Relaxed point defects in RbTe (P-62m)

Each is one defect in a periodic cell, named by the atoms that it adds and removes. Nearby atoms may have rearranged, and its site needn't be the most stable one. Unless it was free, the lattice is the bulk crystal's, which may come from another functional.

One Rb vacancy (Rb23Te24, charge -1), relaxed in r2SCAN+rVV10:
47
Lattice="9.9107 0 0 4.9554 8.5829 0 0 0 26.3153" pbc="T T T"
Rb 8.171 2.935 0.238
Rb 13.132 5.616 0.243
Rb 8.416 8.579 0.186
Te 14.798 8.562 1.457
Te 9.961 5.839 2.001
Te 5.014 2.699 2.059
Rb 11.439 2.741 3.227
Rb 6.484 5.822 3.232
Te 4.704 3.134 4.83
Te 9.676 5.483 4.784
Te 0.092 0.013 5.092
Rb 3.534 0.001 6.325
Rb 8.031 2.753 6.35
Rb 12.959 5.875 6.334
Te 4.985 8.574 7.898
Te 4.991 2.794 8.337
Te 9.937 5.775 8.347
Rb 1.604 2.76 9.627
Rb 6.554 5.813 9.627
Rb 11.735 8.58 9.832
Te 4.932 2.886 11.204
Te 9.891 5.69 11.202
Te 0.083 0 11.688
Rb 8.2 2.977 13.04
Rb 3.245 5.604 13.039
Rb 8.439 8.581 13.04
Te 4.975 8.573 14.5
Te 4.988 2.85 15.008
Te 9.949 5.726 15.017
Rb 1.604 2.722 16.405
Rb 6.559 5.847 16.404
Rb 11.744 8.579 16.442
Te 4.976 2.865 17.847
Te 9.933 5.704 17.853
Te 4.99 8.574 18.347
Rb 3.473 0.001 19.784
Rb 8.201 2.984 19.801
Rb 3.247 5.586 19.799
Te 4.959 8.567 21.158
Te 4.976 2.839 21.703
Te 9.94 5.742 21.691
Rb 1.583 2.73 23.121
Rb 6.539 5.839 23.127
Rb 11.712 8.579 23.213
Te 4.929 2.902 24.543
Te 9.88 5.658 24.527
Te 5.011 8.576 24.969

One Te vacancy (Rb24Te23, charge -2, atomic moments summing to 1.1 μB), loosely relaxed in r2SCAN+rVV10:
47
Lattice="9.9107 0 0 4.9554 8.5829 0 0 0 26.3153" pbc="T T T"
Rb 3.5 0.016 0.044
Rb 8.126 3.054 0.018
Rb 3.212 5.537 0.04
Te 4.947 2.858 1.726
Te 9.91 5.722 1.887
Rb 6.784 0.093 3.2
Rb 1.645 2.659 3.205
Rb 6.44 5.818 3.217
Te 9.934 5.734 4.664
Te 4.949 2.848 4.861
Te 9.909 0.004 4.991
Rb 3.336 0.008 6.541
Rb 8.233 2.883 6.54
Rb 3.294 5.68 6.537
Te 14.859 8.578 8.139
Te 4.952 2.847 8.201
Te 9.91 5.7 8.358
Rb 6.685 0.047 9.764
Rb 1.673 2.75 9.759
Rb 6.516 5.755 9.759
Te 4.956 2.857 11.235
Te 9.909 5.707 11.171
Te 9.908 0.003 11.435
Rb 3.359 0.024 13.022
Rb 8.207 2.889 13.026
Rb 3.3 5.656 13.021
Te 4.956 8.581 14.524
Te 4.958 2.855 14.949
Te 9.911 5.721 14.992
Rb 6.786 0.012 16.38
Rb 1.578 2.694 16.378
Rb 6.506 5.871 16.375
Te 4.958 2.856 17.791
Te 9.91 5.72 17.825
Te 4.957 8.574 18.312
Rb 3.459 0.037 19.786
Rb 8.149 2.982 19.785
Rb 3.256 5.57 19.786
Te 9.905 0.005 21.165
Te 4.947 2.855 21.719
Te 9.915 5.727 21.708
Rb 6.964 0.042 23.305
Rb 1.507 2.528 23.307
Rb 6.393 6.016 23.307
Te 9.92 5.736 24.513
Te 4.937 2.859 24.605
Te 9.897 0.016 25.757

One Te vacancy (Rb24Te23, charge -1, atomic moments summing to 0.5 μB), loosely relaxed in r2SCAN+rVV10:
47
Lattice="9.9107 0 0 4.9554 8.5829 0 0 0 26.3153" pbc="T T T"
Te 4.955 2.848 1.823
Te 9.915 5.708 1.813
Rb 1.508 2.578 3.052
Rb 6.456 5.958 3.076
Rb 11.873 8.573 3.055
Te 9.924 5.711 4.613
Te 4.954 2.847 4.658
Te 4.955 8.576 5.065
Rb 8.228 2.938 6.53
Rb 13.165 5.663 6.531
Rb 8.332 8.561 6.529
Te 4.954 8.573 8.136
Te 4.953 2.85 8.368
Te 9.906 5.719 8.41
Rb 6.729 0 9.835
Rb 1.597 2.756 9.837
Rb 6.53 5.825 9.827
Te 4.956 2.856 11.217
Te 9.904 5.72 11.23
Te 9.906 -0.001 11.559
Rb 3.371 0.008 13.109
Rb 8.214 2.928 13.112
Rb 13.175 5.668 13.104
Te 9.909 0.003 14.581
Te 4.947 2.874 15.014
Te 9.903 5.736 15.025
Rb 6.768 0.009 16.421
Rb 11.474 2.723 16.421
Rb 6.523 5.87 16.424
Te 4.951 2.862 17.847
Te 9.909 5.729 17.856
Te 9.902 0.007 18.254
Rb 3.423 0.007 19.749
Rb 8.192 2.97 19.748
Rb 13.152 5.617 19.749
Te 0.002 0.003 21.141
Te 4.956 2.855 21.656
Te 9.904 5.719 21.654
Rb 1.484 2.544 23.261
Rb 6.434 6.027 23.255
Rb 11.93 8.58 23.262
Te 4.949 2.852 24.478
Te 9.928 5.722 24.464
Te 9.894 0.001 26.007
Rb 8.124 3.094 26.262
Rb 3.183 5.487 26.28
Rb 8.515 8.577 26.278

One interstitial Rb atom (Rb25Te24, charge +1), relaxed in r2SCAN+rVV10:
49
Lattice="9.9107 0 0 4.9554 8.5829 0 0 0 26.3153" pbc="T T T"
Te 0.12 0.002 1.321
Te 4.861 2.733 1.859
Te 9.798 5.857 1.863
Rb 3.158 0.018 3.283
Rb 6.97 -0.001 3.28
Rb 11.296 2.996 3.284
Rb 6.331 5.593 3.287
Te 4.858 2.731 4.709
Te 9.797 5.859 4.708
Te 0.116 0.007 5.245
Rb 8.193 2.977 6.682
Rb 13.141 5.604 6.68
Rb 3.46 0.003 7.04
Te 14.844 8.575 8.045
Te 5.008 2.92 8.515
Te 9.959 5.662 8.514
Rb 6.787 0 9.984
Rb 1.605 2.751 9.992
Rb 6.561 5.839 10.002
Te 4.964 2.825 11.329
Te 9.922 5.758 11.329
Te 0.056 0.009 11.784
Rb 8.212 2.977 13.208
Rb 3.256 5.612 13.204
Rb 3.45 0.004 13.253
Te 14.855 8.57 14.582
Te 4.985 2.888 15.032
Te 9.933 5.705 15.037
Rb 6.74 0 16.441
Rb 1.607 2.73 16.437
Rb 6.563 5.853 16.451
Te 4.984 2.878 17.847
Te 9.946 5.696 17.853
Te 9.893 0.007 18.304
Rb 3.452 0.001 19.626
Rb 8.212 2.978 19.684
Rb 3.259 5.612 19.682
Te 5.015 8.58 21.102
Te 4.968 2.833 21.553
Te 9.919 5.755 21.554
Rb 6.788 0.001 22.894
Rb 1.598 2.757 22.888
Rb 6.553 5.827 22.896
Te 5.011 2.921 24.367
Te 9.968 5.657 24.368
Te 9.883 0.003 24.836
Rb 3.451 0.001 25.844
Rb 8.19 2.981 26.202
Rb 13.145 5.604 26.197

One interstitial Te atom (Rb24Te25, charge +2), loosely relaxed in r2SCAN+rVV10:
49
Lattice="9.9107 0 0 4.9554 8.5829 0 0 0 26.3153" pbc="T T T"
Te 6.597 1.135 -0.002
Rb 12.967 5.698 0.002
Rb 8.146 8.403 0.01
Te 9.587 0.056 1.39
Te 4.883 2.813 1.815
Te 9.993 5.952 2.156
Rb 6.538 5.852 3.33
Rb 11.378 2.728 3.451
Rb 11.665 8.56 3.759
Te 4.893 2.912 4.698
Te 9.824 5.643 4.945
Te 5.01 8.526 5.232
Rb 8.21 2.948 6.732
Rb 3.246 5.582 6.736
Rb 8.345 8.534 6.718
Te 14.802 8.557 8.028
Te 5.021 2.674 8.44
Te 9.97 5.759 8.511
Rb 6.573 5.809 9.847
Rb 1.573 2.72 9.879
Rb 11.722 8.517 10.04
Te 4.924 2.925 11.235
Te 9.868 5.651 11.327
Te 5.028 8.548 11.75
Rb 8.183 2.924 13.147
Rb 13.141 5.615 13.145
Rb 8.405 8.582 13.142
Te 5.022 8.553 14.542
Te 4.92 2.914 15.047
Te 9.873 5.655 14.978
Rb 11.718 8.53 16.268
Rb 1.574 2.723 16.412
Rb 6.568 5.816 16.438
Te 5.012 2.709 17.843
Te 9.972 5.763 17.794
Te 14.804 8.558 18.273
Rb 8.206 2.957 19.576
Rb 3.254 5.575 19.577
Rb 8.352 8.549 19.584
Te 5.011 8.531 21.068
Te 9.832 5.65 21.366
Te 4.893 2.895 21.663
Rb 11.685 8.558 22.577
Rb 11.372 2.73 22.864
Rb 6.538 5.863 22.978
Te 9.989 5.956 24.155
Te 4.868 2.832 24.53
Te 9.622 0.044 24.921
Rb 9.018 3.432 26.31

One interstitial Te atom (Rb24Te25, charge -2), relaxed in r2SCAN+rVV10:
49
Lattice="9.9107 0 0 4.9554 8.5829 0 0 0 26.3153" pbc="T T T"
Te 6.035 2.674 0.031
Rb 9.452 3.03 0.006
Te 5.137 8.402 1.406
Te 10.113 5.844 2.063
Te 4.595 2.866 2.462
Rb 6.766 0.221 3.319
Rb 6.566 5.629 3.381
Rb 11.346 2.7 3.739
Te 9.894 5.805 4.865
Te 14.782 8.458 5.327
Te 4.923 2.827 5.418
Rb 8.158 2.929 6.838
Rb 13.095 5.601 6.768
Rb 8.327 8.52 6.778
Te 14.837 8.557 8.141
Te 4.854 2.817 8.486
Te 9.914 5.669 8.561
Rb 6.45 5.661 9.942
Rb 6.595 0.041 9.969
Rb 1.655 2.711 10.032
Te 9.804 5.662 11.376
Te 4.938 2.792 11.596
Te 14.789 8.508 11.747
Rb 3.213 5.543 13.12
Rb 8.297 8.546 13.15
Rb 8.156 2.897 13.189
Te 14.794 8.494 14.563
Te 4.923 2.793 14.714
Te 9.903 5.702 14.929
Rb 1.654 2.725 16.287
Rb 6.459 5.661 16.309
Rb 6.613 0.043 16.381
Te 9.842 5.636 17.743
Te 4.856 2.827 17.815
Te 4.946 8.553 18.165
Rb 8.157 2.919 19.517
Rb 13.098 5.606 19.485
Rb 8.342 8.53 19.53
Te 4.92 2.839 20.9
Te 4.898 8.456 20.977
Te 9.959 5.834 21.443
Rb 11.392 2.706 22.577
Rb 6.578 5.652 22.87
Rb 6.784 0.198 22.999
Te 4.66 2.87 23.862
Te 10.061 5.82 24.251
Te 5.136 8.404 24.896
Rb 3.618 0.075 26.31
Rb 3.443 5.417 26.301

One interstitial Te atom (Rb24Te25, charge -4), loosely relaxed in r2SCAN+rVV10:
49
Lattice="9.9107 0 0 4.9554 8.5829 0 0 0 26.3153" pbc="T T T"
Te 5.841 1.742 0.009
Te 5.008 8.382 1.402
Te 10.053 5.629 2.116
Te 4.859 2.901 2.405
Rb 11.627 8.58 3.421
Rb 6.652 5.72 3.577
Rb 1.584 2.729 3.653
Te 9.949 5.71 5.117
Te 4.959 2.858 5.401
Te 14.829 8.544 5.355
Rb 3.401 0.014 6.794
Rb 8.176 2.955 6.831
Rb 13.133 5.646 6.785
Te 14.848 8.573 8.168
Te 9.873 5.743 8.255
Te 4.885 2.922 8.498
Rb 11.509 2.941 9.975
Rb 6.632 5.749 9.982
Rb 11.497 8.58 9.953
Te 4.927 2.885 11.56
Te 9.877 0.059 11.749
Te 9.881 5.774 11.707
Rb 3.295 5.646 13.145
Rb 3.341 0.114 13.168
Rb 8.118 2.951 13.16
Te 9.839 0.031 14.567
Te 9.886 5.774 14.611
Te 4.925 2.889 14.75
Rb 11.501 2.94 16.323
Rb 6.624 5.748 16.327
Rb 11.496 8.582 16.365
Te 4.891 2.927 17.813
Te 9.869 5.748 18.042
Te 0.016 0.019 18.143
Rb 3.413 0.015 19.527
Rb 8.177 2.961 19.479
Rb 13.135 5.657 19.507
Te 4.959 2.871 20.913
Te 14.817 8.549 20.958
Te 9.956 5.71 21.189
Rb 1.6 2.729 22.646
Rb 6.655 5.719 22.722
Rb 6.671 0.003 22.881
Te 4.874 2.897 23.919
Te 10.058 5.636 24.179
Te 5.014 8.387 24.891
Rb 9.02 3.04 26.299
Rb 3.247 5.36 26.31
Rb 8.33 7.964 26.305

One interstitial Te atom (Rb24Te25, charge +1, atomic moments summing to 0.6 μB), loosely relaxed in r2SCAN+rVV10:
49
Lattice="9.9107 0 0 4.9554 8.5829 0 0 0 26.3153" pbc="T T T"
Rb 8.952 3.386 0.001
Rb 13.017 5.654 0.008
Rb 8.153 8.375 0.026
Te 9.643 0.026 1.376
Te 4.942 2.77 1.831
Te 10.005 5.933 2.126
Rb 6.523 5.838 3.336
Rb 11.411 2.724 3.421
Rb 11.666 8.58 3.73
Te 4.846 2.924 4.761
Te 9.837 5.645 4.921
Te 5.006 8.538 5.224
Rb 8.185 2.957 6.726
Rb 8.348 8.565 6.736
Rb 3.25 5.582 6.751
Te 14.813 8.572 8.027
Te 5.005 2.783 8.477
Te 9.957 5.756 8.503
Rb 1.581 2.737 9.889
Rb 6.552 5.817 9.877
Rb 11.679 8.551 10.022
Te 4.912 2.89 11.294
Te 9.871 5.653 11.328
Te 5.001 8.558 11.748
Rb 8.165 2.911 13.143
Rb 13.144 5.616 13.146
Rb 8.397 8.579 13.146
Te 5 8.556 14.55
Te 4.925 2.884 15.016
Te 9.882 5.662 14.978
Rb 11.674 8.55 16.291
Rb 11.487 2.738 16.396
Rb 6.555 5.814 16.411
Te 4.979 2.792 17.829
Te 9.956 5.747 17.803
Te 14.826 8.555 18.264
Rb 8.191 2.941 19.569
Rb 3.261 5.581 19.563
Rb 8.362 8.569 19.566
Te 5.017 8.538 21.065
Te 9.863 5.677 21.394
Te 4.873 2.899 21.6
Rb 11.704 8.572 22.629
Rb 11.402 2.732 22.874
Rb 6.543 5.844 22.971
Te 10.008 5.929 24.193
Te 4.886 2.803 24.507
Te 9.726 0.012 24.905
Te 6.523 1.106 26.273

One interstitial Te atom (Rb24Te25, charge -1, atomic moments summing to 0.6 μB), loosely relaxed in r2SCAN+rVV10:
49
Lattice="9.9107 0 0 4.9554 8.5829 0 0 0 26.3153" pbc="T T T"
Te 6.096 2.619 0.021
Te 5.066 8.368 1.407
Te 10.035 5.788 2.042
Te 4.511 2.701 2.348
Rb 6.557 5.617 3.307
Rb 6.764 0.142 3.351
Rb 11.314 2.725 3.738
Te 9.866 5.803 4.849
Te 4.926 8.447 5.277
Te 4.978 2.888 5.378
Rb 8.343 8.528 6.738
Rb 8.227 2.952 6.785
Rb 13.063 5.649 6.759
Te 9.91 0.001 8.092
Te 4.917 2.884 8.36
Te 9.861 5.687 8.533
Rb 6.627 0.075 9.923
Rb 1.681 2.717 9.964
Rb 6.447 5.687 9.993
Te 9.898 5.697 11.343
Te 4.901 2.8 11.659
Te 14.805 8.526 11.745
Rb 8.192 2.94 13.115
Rb 13.09 5.603 13.178
Rb 8.305 8.487 13.163
Te 14.781 8.533 14.564
Te 4.905 2.804 14.655
Te 9.865 5.694 14.966
Rb 1.673 2.729 16.326
Rb 6.622 0.087 16.359
Rb 6.441 5.693 16.354
Te 9.892 5.706 17.78
Te 4.912 2.885 17.952
Te 9.921 0.023 18.214
Rb 8.238 2.97 19.499
Rb 13.081 5.653 19.564
Rb 8.35 8.53 19.574
Te 4.994 2.897 20.93
Te 4.918 8.469 21.029
Te 9.89 5.798 21.459
Rb 11.356 2.731 22.57
Rb 6.768 0.139 22.948
Rb 6.572 5.631 22.991
Te 4.556 2.707 23.971
Te 10.063 5.798 24.267
Te 5.069 8.378 24.89
Rb 9.534 2.977 26.306
Rb 3.419 5.401 26.31
Rb 8.483 8.523 26.304

One interstitial Te atom (Rb24Te25, charge -3, atomic moments summing to 0.6 μB), loosely relaxed in r2SCAN+rVV10:
49
Lattice="9.9107 0 0 4.9554 8.5829 0 0 0 26.3153" pbc="T T T"
Te 6.179 2.053 0.032
Rb 13.068 5.529 0
Te 5.041 8.4 1.397
Te 9.997 5.734 2.096
Te 4.646 2.733 2.293
Rb 6.605 5.621 3.386
Rb 11.635 8.552 3.464
Rb 11.374 2.774 3.724
Te 9.882 5.737 5.101
Te 4.925 8.492 5.308
Te 4.979 2.854 5.363
Rb 8.327 8.552 6.748
Rb 8.217 2.935 6.822
Rb 13.109 5.659 6.77
Te 9.899 0.005 8.128
Te 9.863 5.718 8.254
Te 4.883 2.889 8.378
Rb 11.494 2.916 9.975
Rb 6.617 5.718 9.959
Rb 11.481 8.547 9.952
Te 4.909 2.847 11.63
Te 9.863 5.718 11.71
Te 14.806 8.574 11.748
Rb 3.293 0.029 13.155
Rb 8.169 2.907 13.154
Rb 13.164 5.653 13.163
Te 9.86 0.002 14.574
Te 9.866 5.725 14.596
Te 4.914 2.851 14.685
Rb 11.502 2.928 16.335
Rb 6.626 5.732 16.346
Rb 11.491 8.557 16.362
Te 4.893 2.908 17.937
Te 9.882 5.735 18.043
Te 9.912 0.021 18.19
Rb 8.23 2.96 19.491
Rb 13.131 5.68 19.549
Rb 8.343 8.564 19.547
Te 4.994 2.865 20.949
Te 4.941 8.523 21.007
Te 9.9 5.748 21.203
Rb 11.422 2.797 22.577
Rb 11.644 8.577 22.834
Rb 6.619 5.641 22.892
Te 4.707 2.758 24.041
Te 10.017 5.752 24.198
Te 5.034 8.4 24.881
Rb 9.508 3.056 26.292
Rb 8.467 8.328 26.3

Rb in place of one Te atom (Rb25Te23, charge +1), relaxed in r2SCAN+rVV10:
48
Lattice="9.9107 0 0 4.9554 8.5829 0 0 0 26.3153" pbc="T T T"
Te 4.948 8.569 1.313
Rb 9.882 5.744 1.444
Te 4.972 2.862 1.998
Rb 6.835 0.099 3.712
Rb 1.616 2.611 3.696
Rb 6.406 5.89 3.703
Te 9.912 5.72 4.744
Te 4.943 2.879 4.828
Te 9.907 0.009 5.405
Rb 8.255 3.06 6.802
Rb 13.057 5.621 6.805
Rb 8.425 8.498 6.799
Te 4.961 8.572 8.191
Te 4.972 2.849 8.517
Te 9.905 5.716 8.599
Rb 11.501 2.769 9.99
Rb 6.557 5.817 10.006
Rb 11.672 8.577 10.007
Te 4.944 2.868 11.339
Te 9.907 5.724 11.422
Te 9.906 0.013 11.795
Rb 8.201 2.973 13.168
Rb 13.143 5.627 13.167
Rb 8.38 8.576 13.165
Te 4.964 8.571 14.595
Te 4.956 2.859 14.961
Te 9.912 5.721 15.053
Rb 1.6 2.753 16.354
Rb 6.548 5.821 16.363
Rb 11.688 8.582 16.352
Te 4.964 2.85 17.78
Te 9.921 5.722 17.858
Te 0.004 0.005 18.22
Rb 8.211 2.966 19.533
Rb 13.154 5.63 19.528
Rb 8.372 8.572 19.531
Te 9.905 0 21.023
Te 4.953 2.864 21.337
Te 9.91 5.718 21.601
Rb 1.577 2.725 22.74
Rb 6.537 5.852 22.742
Rb 11.707 8.579 22.74
Te 4.965 2.86 24.14
Te 9.912 5.719 24.402
Te 4.955 8.567 24.798
Rb 3.299 0.392 26.033
Rb 7.942 2.671 26.032
Rb 3.618 5.517 26.039

Rb in place of one Te atom (Rb25Te23, charge -1), loosely relaxed in r2SCAN+rVV10:
48
Lattice="9.9107 0 0 4.9554 8.5829 0 0 0 26.3153" pbc="T T T"
Rb 3.552 0.002 0.234
Rb 3.35 5.664 0.188
Rb 8.587 3.545 1.288
Te 0.096 0.1 1.523
Te 5.015 2.963 2.064
Rb 11.68 8.518 3.274
Rb 1.77 2.671 3.628
Rb 6.371 5.956 3.649
Te 9.846 5.65 4.182
Te 5.11 2.758 4.9
Te 9.753 0.106 5.298
Rb 12.868 5.703 6.578
Rb 8.46 8.42 6.6
Rb 8.315 3.214 6.657
Te 0.043 0.032 8.086
Te 4.866 3.058 8.436
Te 9.892 5.805 8.564
Rb 6.711 0.04 9.908
Rb 11.437 2.857 9.982
Rb 6.574 5.901 10.024
Te 4.951 2.862 11.265
Te 9.911 5.817 11.521
Te 9.875 0.078 11.85
Rb 3.414 0.09 13.227
Rb 8.176 3.061 13.2
Rb 13.149 5.666 13.195
Te 9.888 0.074 14.659
Te 9.905 5.808 14.854
Te 4.98 2.969 15.07
Rb 11.424 2.915 16.415
Rb 11.626 8.517 16.449
Rb 6.683 5.907 16.463
Te 4.872 2.868 17.873
Te 9.932 5.749 18.156
Te 0.067 0.024 18.437
Rb 8.151 2.953 19.442
Rb 3.333 5.641 19.73
Rb 3.465 0.074 19.784
Te 9.896 5.613 21.176
Te 9.873 0.177 21.255
Te 5.224 2.912 21.773
Rb 1.927 3.053 23.076
Rb 6.774 6.105 23.126
Rb 11.517 8.153 23.136
Rb 8.421 2.942 23.412
Te 5.153 2.848 24.611
Te 0.089 0.108 25.027
Te 9.969 5.633 25.116

Rb in place of one Te atom (Rb25Te23, charge -3), loosely relaxed in r2SCAN+rVV10:
48
Lattice="9.9107 0 0 4.9554 8.5829 0 0 0 26.3153" pbc="T T T"
Te 9.941 0.515 1.764
Te 5.216 3.18 1.862
Rb 8.823 3.969 2.041
Rb 6.787 0.141 3.325
Rb 6.509 6.378 3.479
Rb 1.99 2.9 3.668
Te 10.009 5.931 4.575
Te 5.337 3.166 4.701
Te 9.921 0.36 5.197
Rb 13.114 5.913 6.646
Rb 3.523 0.024 6.689
Rb 8.394 3.278 6.746
Te 9.989 0.169 8.084
Te 4.939 3.013 8.436
Te 9.987 5.907 8.532
Rb 6.636 6.015 9.947
Rb 6.807 0.101 9.976
Rb 11.488 2.901 10.001
Te 5.031 3.011 11.259
Te 9.949 5.84 11.499
Te 9.952 0.107 11.797
Rb 3.39 0.048 13.217
Rb 8.261 2.995 13.224
Rb 13.202 5.721 13.21
Te 0.012 0.009 14.715
Te 9.927 5.737 14.8
Te 4.96 2.833 15.01
Rb 11.428 2.835 16.41
Rb 6.666 5.797 16.405
Rb 11.63 8.432 16.436
Te 4.921 2.807 17.817
Te 4.948 8.506 18.016
Te 9.895 5.647 18.112
Rb 8.206 2.68 19.59
Rb 3.345 5.611 19.612
Rb 8.205 8.525 19.633
Te 9.874 5.541 21.084
Te 4.924 8.397 21.27
Te 4.984 2.687 21.588
Rb 11.344 2.856 22.923
Rb 6.831 5.571 22.931
Rb 11.41 8.084 22.939
Te 4.967 8.261 24.192
Te 4.741 2.701 24.39
Te 9.813 5.523 25.309
Rb 8.097 2.297 25.466
Rb 8.018 8.576 26.165
Rb 3.375 5.824 26.3

Te in place of one Rb atom (Rb23Te25, charge +1), loosely relaxed in r2SCAN+rVV10:
48
Lattice="9.9107 0 0 4.9554 8.5829 0 0 0 26.3153" pbc="T T T"
Rb 3.526 0.09 0.046
Rb 8.088 2.918 0.132
Te 5.001 8.496 1.591
Te 10.107 5.958 1.829
Te 4.963 2.962 1.886
Rb 11.6 2.948 3.243
Te 12.503 7.401 3.235
Rb 6.473 5.838 3.438
Te 10.077 6.049 4.621
Te 4.962 2.858 4.682
Te 9.613 0.322 4.867
Rb 3.506 0.105 6.531
Rb 8.016 3.005 6.633
Rb 3.226 5.478 6.597
Te 4.943 8.487 7.621
Te 9.838 5.669 8.312
Te 4.889 2.856 8.499
Rb 11.676 8.568 9.791
Rb 11.423 2.69 9.855
Rb 6.479 5.844 9.875
Te 9.893 5.753 11.128
Te 4.911 2.842 11.306
Te 9.816 0 11.689
Rb 8.163 2.991 13.172
Rb 13.083 5.58 13.168
Rb 8.383 8.552 13.153
Te 4.954 8.553 14.481
Te 4.924 2.836 15.046
Te 9.873 5.696 15.045
Rb 11.466 2.697 16.446
Rb 11.714 8.559 16.444
Rb 6.488 5.837 16.462
Te 4.935 2.816 17.863
Te 9.875 5.696 17.853
Te 9.898 0.004 18.404
Rb 13.09 5.581 19.721
Rb 8.166 2.991 19.759
Rb 8.382 8.55 19.756
Te 14.8 8.533 21.199
Te 4.913 2.863 21.602
Te 9.893 5.727 21.773
Rb 11.45 2.694 23.035
Rb 6.487 5.839 23.062
Rb 11.656 8.561 23.054
Te 4.951 2.812 24.413
Te 9.813 5.643 24.592
Te 9.836 0.03 25.114
Rb 3.295 5.529 26.188

Te in place of one Rb atom (Rb23Te25, charge -1), loosely relaxed in r2SCAN+rVV10:
48
Lattice="9.9107 0 0 4.9554 8.5829 0 0 0 26.3153" pbc="T T T"
Rb 8.022 2.81 0.036
Rb 3.507 0.089 0.214
Te 9.816 5.581 1.29
Te 9.521 -0.001 1.643
Te 4.84 3.05 1.836
Rb 6.629 5.868 3.247
Rb 11.392 2.921 3.276
Te 11.293 6.877 3.282
Te 4.963 2.865 4.623
Te 0.192 0.006 5.069
Te 9.732 5.636 5.275
Rb 3.336 5.666 6.438
Rb 8.087 2.713 6.468
Rb 3.513 0.131 6.567
Te 0.046 0.018 7.931
Te 4.995 2.945 8.445
Te 10.023 5.816 8.425
Rb 11.5 2.808 9.786
Rb 6.639 5.892 9.778
Rb 6.789 0.033 9.868
Te 4.979 2.91 11.264
Te 9.923 5.737 11.335
Te 0.046 0.025 11.735
Rb 3.466 0.009 13.119
Rb 8.221 3.013 13.121
Rb 13.142 5.641 13.107
Te 9.916 0.018 14.55
Te 4.959 2.896 15.015
Te 9.922 5.751 15.023
Rb 6.744 0.008 16.434
Rb 11.489 2.763 16.438
Rb 6.554 5.855 16.437
Te 4.955 2.86 17.84
Te 9.905 5.74 17.842
Te 0.009 0.007 18.365
Rb 8.187 2.99 19.739
Rb 13.107 5.614 19.742
Rb 8.394 8.578 19.763
Te 14.856 8.58 21.177
Te 9.852 5.696 21.547
Te 4.929 2.895 21.594
Rb 11.753 8.578 23.048
Rb 11.443 2.76 23.116
Rb 6.561 5.878 23.13
Te 4.956 2.816 24.413
Te 9.956 5.813 24.441
Te 0.129 0.029 25.135
Rb 3.273 5.626 26.248

Te in place of one Rb atom (Rb23Te25, charge -3), loosely relaxed in r2SCAN+rVV10:
48
Lattice="9.9107 0 0 4.9554 8.5829 0 0 0 26.3153" pbc="T T T"
Rb 8.063 2.926 0.024
Rb 13.03 5.636 -0.002
Te 4.689 2.317 1.444
Te 9.703 6.162 1.514
Te 14.517 8.569 1.623
Rb 11.524 2.823 3.319
Rb 6.568 5.81 3.322
Rb 6.503 0.023 3.509
Te 0.085 0.034 5.176
Te 4.934 2.956 5.152
Te 9.868 5.714 5.164
Rb 8.198 2.897 6.622
Rb 13.18 5.729 6.623
Rb 3.367 0.057 6.705
Te 9.848 0.025 8.032
Te 4.943 2.941 8.137
Te 9.9 5.675 8.085
Rb 11.556 2.906 9.888
Rb 6.625 5.718 9.888
Rb 11.524 8.578 9.893
Te 4.951 2.854 11.47
Te 9.905 5.75 11.566
Te 0.037 0.01 11.682
Rb 3.417 0.023 13.131
Rb 8.175 2.958 13.093
Rb 3.261 5.61 13.09
Te 9.88 0 14.506
Te 9.908 5.721 14.79
Te 4.954 2.864 14.87
Rb 11.496 2.8 16.335
Rb 6.581 5.795 16.34
Rb 11.636 8.555 16.349
Te 4.948 2.846 17.794
Te 9.905 5.719 17.821
Te 4.982 8.578 18.292
Rb 8.163 3.027 19.668
Rb 3.21 5.536 19.669
Rb 8.464 8.574 19.694
Te 14.826 8.556 21.099
Te 5.004 2.903 21.602
Te 9.947 5.649 21.596
Rb 1.621 2.615 23.104
Rb 6.566 5.911 23.135
Rb 11.709 8.562 23.07
Te 4.901 2.868 24.495
Te 9.884 5.608 24.452
Te 5.005 8.576 25.148
Te 9.718 8.506 26.129
